Relaxed surfaces of SrCu9Si4 (I4/mcm)

Miller indices refer to the conventional cell with roughly a = 8.1 Å, c = 11.5 Å. A slab's termination, or an adsorbate's site, needn't be the most stable one. Unless it was free, the lattice is the bulk crystal's, which may come from another functional.

A (310) slab (90 Cu, 40 Si and 10 Sr atoms), relaxed in r2SCAN with the first 52 atoms held:
140
Lattice="11.5326 0 0 -5.7663 12.7866 0 0 0 27.9983" pbc="T T F"
Cu 0 0.827 11.827
Sr 2.883 2.557 11.799
Sr 8.649 2.557 11.799
Cu 0 4.287 11.771
Cu -2.104 5.765 11.778
Cu 2.104 5.765 11.778
Cu -3.663 12.137 11.82
Cu 3.663 12.137 11.82
Si 4.432 9.71 12.179
Si 7.101 9.71 12.179
Si 4.432 5.494 12.319
Si 7.101 5.494 12.319
Cu -2.104 10.25 12.449
Cu 2.104 10.25 12.449
Cu 5.766 7.644 12.626
Cu 5.766 1.156 12.815
Cu 0 6.656 12.955
Cu 0 11.508 13.078
Cu 5.766 11.508 13.078
Cu 5.766 3.573 13.2
Cu 0 9.073 13.341
Cu 0 2.585 13.529
Cu -2.104 12.765 13.706
Cu 2.104 12.765 13.706
Si -1.334 4.735 13.837
Si 1.334 4.735 13.837
Si 1.334 0.52 13.977
Si 10.198 0.52 13.977
Cu 5.766 9.402 14.328
Cu -3.663 10.879 14.335
Cu 3.663 10.879 14.335
Cu 3.663 4.465 14.378
Cu 7.87 4.465 14.378
Cu 5.766 5.942 14.385
Sr -2.883 7.672 14.356
Sr 2.883 7.672 14.356
Si 4.432 2.038 14.736
Si 7.101 2.038 14.736
Si -1.334 10.609 14.876
Si 1.334 10.609 14.876
Cu 2.104 2.579 15.006
Cu 9.429 2.579 15.006
Cu 0 12.758 15.184
Cu 0 6.271 15.372
Cu 5.766 11.771 15.513
Cu 0 3.836 15.635
Cu 5.766 3.836 15.635
Cu 0 8.687 15.757
Cu 0 1.401 15.898
Cu 5.766 7.7 16.087
Cu -2.104 5.093 16.264
Cu 2.104 5.093 16.264
Cu 0 1.254 7.977
Cu 5.766 1.293 7.971
Cu 0 3.68 7.956
Cu 5.766 9.148 7.984
Cu 0 6.171 8.236
Cu 5.766 11.576 8.35
Cu 5.766 5.11 8.455
Cu 2.153 2.542 8.716
Cu 9.379 2.542 8.716
Si 4.445 7.263 8.692
Si 7.088 7.263 8.692
Si 4.483 3.053 8.88
Si 7.05 3.053 8.88
Sr -2.837 10.224 9.044
Sr 2.837 10.224 9.044
Cu 3.665 0.71 9.262
Cu 7.868 0.71 9.262
Cu -2.13 7.037 9.295
Cu 2.13 7.037 9.295
Cu 0 8.448 9.324
Cu 0 12.049 9.293
Si -1.401 4.649 9.581
Si 1.401 4.649 9.581
Si 1.355 0.401 9.73
Si 10.178 0.401 9.73
Cu 3.68 5.127 9.844
Cu 7.852 5.127 9.844
Cu 0 2.522 10.108
Cu 5.766 8.822 10.345
Cu 5.766 1.536 10.447
Cu 5.766 6.389 10.523
Cu 0 6.394 10.565
Cu 5.766 11.248 10.687
Cu 5.766 3.945 10.812
Cu 0 10.26 10.963
Cu 3.672 7.65 11.172
Cu 7.861 7.65 11.172
Si -1.354 12.376 11.274
Si 1.354 12.376 11.274
Si -1.36 8.218 11.393
Si 1.36 8.218 11.393
Si -4.425 9.884 16.402
Si 4.425 9.884 16.402
Si 4.436 5.608 16.599
Si 7.096 5.608 16.599
Sr 2.887 0.008 16.846
Sr 8.646 0.008 16.846
Cu 5.766 1.702 16.875
Cu 3.677 3.184 16.928
Cu 7.856 3.184 16.928
Cu 0 11.028 16.902
Cu -2.105 9.583 16.964
Cu 2.105 9.583 16.964
Si -1.346 7.181 17.302
Si 1.346 7.181 17.302
Si 1.359 2.956 17.405
Si 10.174 2.956 17.405
Cu 3.695 7.706 17.5
Cu 7.837 7.706 17.5
Cu 0 5.089 17.707
Cu 5.766 11.469 17.865
Cu 5.766 4.042 18.139
Cu 5.766 9.046 18.142
Cu 0 1.12 18.377
Cu 0 8.954 18.402
Cu 5.766 6.578 18.494
Cu 5.766 0.015 18.811
Cu -3.64 10.351 18.903
Cu 3.64 10.351 18.903
Si 4.522 2.088 18.995
Si 7.01 2.088 18.995
Si -1.298 10.777 18.997
Si 1.298 10.777 18.997
Cu 2.171 1.896 19.347
Cu 9.362 1.896 19.347
Cu 0 6.783 19.336
Cu 0 3.382 19.38
Cu -2.171 8.358 19.354
Cu 2.171 8.358 19.354
Sr 2.917 5.129 19.552
Sr 8.616 5.129 19.552
Si -4.574 12.396 19.822
Si 4.574 12.396 19.822
Cu -2.266 12.722 19.814
Cu 2.266 12.722 19.814
Si 4.495 8.154 19.963
Si 7.037 8.154 19.963
Cu 5.766 10.292 20.246

A (213) slab (72 Cu, 32 Si and 8 Sr atoms), relaxed in r2SCAN with the first 42 atoms held:
112
Lattice="8.1209 0 0 4.0265 17.6289 0 0 0 25.7094" pbc="T T F"
Si 5.572 9.204 10.872
Cu 4.589 13.689 11.004
Si 9.187 7.074 11.143
Cu 2.013 3.25 11.203
Si 6.987 17.054 11.263
Cu 3.464 10.44 11.401
Si 10.602 14.924 11.533
Cu 1.081 1.028 11.643
Cu 4.589 16.266 11.614
Si 7.771 3.137 11.678
Sr 6.074 6.032 11.861
Cu 7.651 8.926 12.05
Si 9.187 10.987 12.069
Cu 8.64 13.352 12.072
Cu 3.507 1.541 12.321
Cu 6.544 14.743 12.299
Cu 2.946 12.591 12.447
Cu 2.013 8.814 12.52
Cu 9.202 5.038 12.593
Cu 5.604 2.886 12.741
Cu 8.64 16.088 12.719
Cu 3.507 4.277 12.968
Si 2.961 6.642 12.971
Cu 4.497 8.703 12.99
Sr 6.074 11.597 13.179
Cu 7.558 1.363 13.426
Si 4.376 14.491 13.362
Cu 11.067 16.6 13.396
Si 1.545 2.705 13.506
Cu 8.683 7.189 13.639
Si 5.16 0.575 13.777
Cu 10.134 14.379 13.837
Si 2.961 10.555 13.897
Cu 7.558 3.94 14.036
Si 6.576 8.424 14.168
Cu 8.683 9.766 14.249
Cu 9.202 12.158 14.278
Si 7.771 14.267 14.312
Sr 6.074 17.161 14.496
Cu 3.624 2.426 14.684
Si 5.16 4.488 14.703
Cu 4.614 6.852 14.706
Si 6.852 2.179 7.821
Cu 8.23 4.102 7.921
Sr 1.949 6.974 7.934
Cu 11.15 17.499 8.002
Si 8.285 9.935 8.199
Cu 7.039 11.933 8.231
Cu 7.649 14.334 8.269
Si 9.576 15.667 8.282
Cu 5.986 9.666 8.395
Cu 4.622 2.543 8.495
Si 5.247 13.522 8.531
Si 6.83 5.874 8.638
Si 2.446 3.778 8.814
Cu 7.664 16.968 8.859
Cu 4.594 5.062 8.979
Sr 10.239 12.478 9.019
Cu 5.142 7.456 9.079
Si 3.75 9.507 9.104
Cu 3.611 15.401 9.255
Cu 8.616 2.188 9.415
Si 5.063 17.504 9.426
Cu 7.525 8.032 9.62
Cu 2.879 1.456 9.809
Cu 6.494 3.607 9.755
Cu 6.024 15.382 9.765
Cu 5.124 11.479 9.89
Cu 8.581 5.009 10.14
Cu 9.644 9.394 10.051
Cu 7.522 10.771 10.389
Si 6.958 13.156 10.388
Cu 8.524 15.199 10.427
Sr 6.082 0.462 10.633
Cu 2.914 5.452 10.742
Si 4.331 3.36 10.753
Cu 3.446 7.832 10.828
Cu 3.546 12.614 14.936
Cu 6.992 6.109 15
Cu 2.524 8.224 14.995
Cu 6.128 2.353 15.125
Cu 4.623 9.56 15.288
Cu 5.613 14.01 15.316
Cu 9.205 16.143 15.266
Si 7.006 0.119 15.647
Cu 0.556 2.119 15.558
Cu 3.555 15.477 15.64
Sr 2.086 5.027 15.824
Si 8.413 8.024 15.95
Cu 7.005 10.133 15.979
Cu 7.569 12.505 16.081
Si 9.694 13.829 16.209
Cu 4.693 0.715 16.265
Si 5.267 11.744 16.493
Cu 6.173 7.916 16.62
Cu 7.576 14.937 16.658
Si 7.034 4.051 16.77
Cu 4.668 3.227 16.88
Cu 5.224 5.676 16.856
Si 2.715 1.835 17.014
Si 3.913 7.718 17.054
Sr 10.098 10.723 17.133
Cu 0.665 0.234 17.211
Cu 3.77 13.594 17.171
Cu 6.763 1.758 17.371
Cu 7.76 6.189 17.377
Si 5.307 15.52 17.364
Cu 6.986 17.152 17.435
Cu 1.755 7.468 17.589
Cu 5.012 9.766 17.657
Cu 0.792 2.913 17.786
Cu 6.088 13.401 17.882

A (301) slab (72 Cu, 32 Si and 8 Sr atoms), relaxed in r2SCAN with the first 42 atoms held:
112
Lattice="8.0869 0 0 -4.0435 17.7652 0 0 0 25.7652" pbc="T T F"
Sr 0 14.037 10.981
Cu 7.093 1.354 11.148
Cu 1.65 16.963 11.131
Si 6.665 3.719 11.262
Cu 4.564 5.07 11.343
Si 5.465 9.607 11.406
Cu 0.994 2.872 11.503
Cu 4.043 16.845 11.637
Cu 3.049 13.052 11.772
Si -1.422 6.318 11.869
Cu -0.52 10.854 11.932
Si -2.622 12.206 12.013
Cu -3.049 14.57 12.127
Cu -1.65 16.726 12.144
Sr 4.043 1.887 12.294
Cu 2.393 4.813 12.443
Cu 0.994 6.969 12.461
Si 1.422 9.334 12.574
Cu 3.523 10.685 12.655
Si 2.622 15.222 12.718
Cu -0.994 8.487 12.815
Cu 0 4.695 12.95
Cu 0.994 0.902 13.084
Si 1.422 11.933 13.182
Cu 0.52 16.469 13.244
Si 6.665 0.055 13.325
Cu 7.093 2.42 13.439
Cu 5.694 4.576 13.456
Sr 4.043 7.502 13.606
Cu 5.694 10.428 13.756
Cu -0.994 12.584 13.773
Si -1.422 14.949 13.887
Si 1.422 3.072 14.03
Cu -3.523 16.3 13.968
Cu 0.994 14.102 14.128
Cu 0 10.31 14.262
Cu -0.994 6.517 14.397
Si -1.422 17.548 14.494
Cu 3.523 4.319 14.557
Si 1.422 5.67 14.638
Cu 0.994 8.035 14.751
Cu 2.393 10.191 14.769
Cu -0.029 17.747 7.727
Cu 4.727 11.755 8.081
Si 5.438 7.161 8.168
Si -1.234 12.954 8.153
Cu 0.998 14.009 8.165
Cu -1.021 15.364 8.339
Sr -0.005 2.833 8.366
Cu -2.331 17.656 8.401
Cu 3.135 7.786 8.619
Si 2.667 10.201 8.647
Cu 1.707 5.766 8.708
Cu 0.682 11.623 8.655
Cu 4.068 5.452 8.799
Si 1.366 16.228 8.802
Cu 4.998 9.353 8.932
Si 2.733 12.784 9.142
Cu 3.101 1.823 9.176
Si 5.461 0.96 9.348
Cu 3.455 17.414 9.3
Cu 6.427 5.495 9.505
Sr 0.002 8.455 9.506
Cu 5.03 3.275 9.575
Cu -1.565 11.305 9.793
Cu -2.996 13.529 9.781
Si -2.721 15.848 9.899
Si 2.661 3.959 10.097
Cu 3.009 14.997 10.078
Cu -0.527 17.216 10.08
Cu 4.09 11.217 10.324
Si 1.41 0.733 10.591
Cu 0.489 5.22 10.644
Cu 5.027 7.416 10.595
Si 2.669 6.568 10.729
Cu 1.683 11.076 10.847
Cu 3.058 8.93 10.86
Sr 4.031 13.134 14.829
Cu 5.026 0.456 15.038
Cu 2.35 16.081 15.046
Si 5.421 2.817 15.174
Cu 3.061 1.976 15.308
Cu -0.489 4.162 15.253
Si -1.397 8.655 15.297
Cu -0.054 15.937 15.572
Si 5.433 5.41 15.804
Cu 1.059 12.155 15.842
Cu 4.567 9.916 15.911
Si -1.312 11.329 15.969
Cu -1.058 13.635 16.116
Cu -2.484 15.866 16.105
Cu 3.062 6.128 16.325
Sr -0.004 0.935 16.393
Cu 1.665 3.897 16.392
Cu 5.001 7.574 16.607
Si 2.685 8.475 16.555
Cu 0.627 9.742 16.619
Si 1.3 14.374 16.746
Cu 3.086 0.039 16.965
Cu 4.018 3.939 17.108
Si 2.749 10.885 17.082
Cu 6.38 3.619 17.193
Cu 3.346 15.531 17.234
Cu 4.949 1.602 17.279
Si 1.371 16.951 17.257
Cu -1.701 9.524 17.446
Cu 5.067 11.863 17.441
Sr 0.061 6.54 17.503
Si 2.645 2.23 17.734
Cu 3.02 13.124 17.687
Si -2.832 14.234 17.73
Cu -0.686 15.406 17.82
